Relaxed crystal structures

Li3B7O12 (P-1), relaxed in r2SCAN:
{"group": "P-1", "cell": {"a": 6.492, "b": 7.845, "c": 8.52, "alpha": 91.9, "beta": 104.94, "gamma": 99.4}, "sites": [["Li", "2i", 0.0153, 0.3063, 0.1858], ["Li", "2i", 0.2181, 0.8006, 0.5301], ["Li", "2i", 0.4859, 0.9238, 0.1929], ["B", "2i", 0.0435, 0.7096, 0.1866], ["B", "2i", 0.0935, 0.0362, 0.7021], ["B", "2i", 0.2146, 0.137, 0.9944], ["B", "2i", 0.2494, 0.1322, 0.4632], ["B", "2i", 0.2665, 0.504, 0.7724], ["B", "2i", 0.3862, 0.5735, 0.2122], ["B", "2i", 0.4419, 0.275, 0.2762], ["O", "2i", 0.0358, 0.8293, 0.3176], ["O", "2i", 0.0509, 0.1364, 0.3542], ["O", "2i", 0.0594, 0.2385, 0.9742], ["O", "2i", 0.0643, 0.4676, 0.7921], ["O", "2i", 0.2253, 0.0284, 0.8687], ["O", "2i", 0.2614, 0.056, 0.6074], ["O", "2i", 0.2718, 0.7049, 0.1904], ["O", "2i", 0.3166, 0.4147, 0.2565], ["O", "2i", 0.3275, 0.6587, 0.7129], ["O", "2i", 0.3604, 0.1362, 0.1425], ["O", "2i", 0.4089, 0.3898, 0.8137], ["O", "2i", 0.4401, 0.1988, 0.4305]]}

Li3B5O9 (P21), relaxed in r2SCAN:
{"group": "P2_1", "cell": {"a": 4.39, "b": 4.315, "c": 13.112, "beta": 100.69}, "sites": [["B", "2a", 0.17, 0.4736, 0.0057], ["B", "2a", 0.7275, 0.5095, 0.1007], ["B", "2a", 0.271, 0.5122, 0.2153], ["B", "2a", 0.4639, 0, 0.3254], ["B", "2a", 0.0283, 0.0059, 0.4422], ["Li", "2a", 0.8983, 0.9885, 0.2109], ["Li", "2a", 0.8388, 0.4906, 0.3292], ["Li", "2a", 0.4087, 0.4836, 0.4423], ["O", "2a", 0.8662, 0.3315, 0.0176], ["O", "2a", 0.3962, 0.429, 0.1074], ["O", "2a", 0.734, 0.8339, 0.0782], ["O", "2a", 0.3158, 0.8358, 0.2334], ["O", "2a", 0.9368, 0.4318, 0.1964], ["O", "2a", 0.4295, 0.338, 0.303], ["O", "2a", 0.7994, 0.9252, 0.3486], ["O", "2a", 0.0121, 0.3429, 0.4627], ["O", "2a", 0.3402, 0.9291, 0.4211]]}

LiBO2 (Pna21), relaxed in PBEsol:
{"group": "Pna2_1", "cell": {"a": 4.479, "b": 5.882, "c": 4.368}, "sites": [["B", "4a", 0.0587, 0.1249, 0], ["Li", "4a", 0.4334, 0.1229, 0.4845], ["O", "4a", 0.0345, 0.0813, 0.3347], ["O", "4a", 0.3778, 0.1714, 0.9208]]}
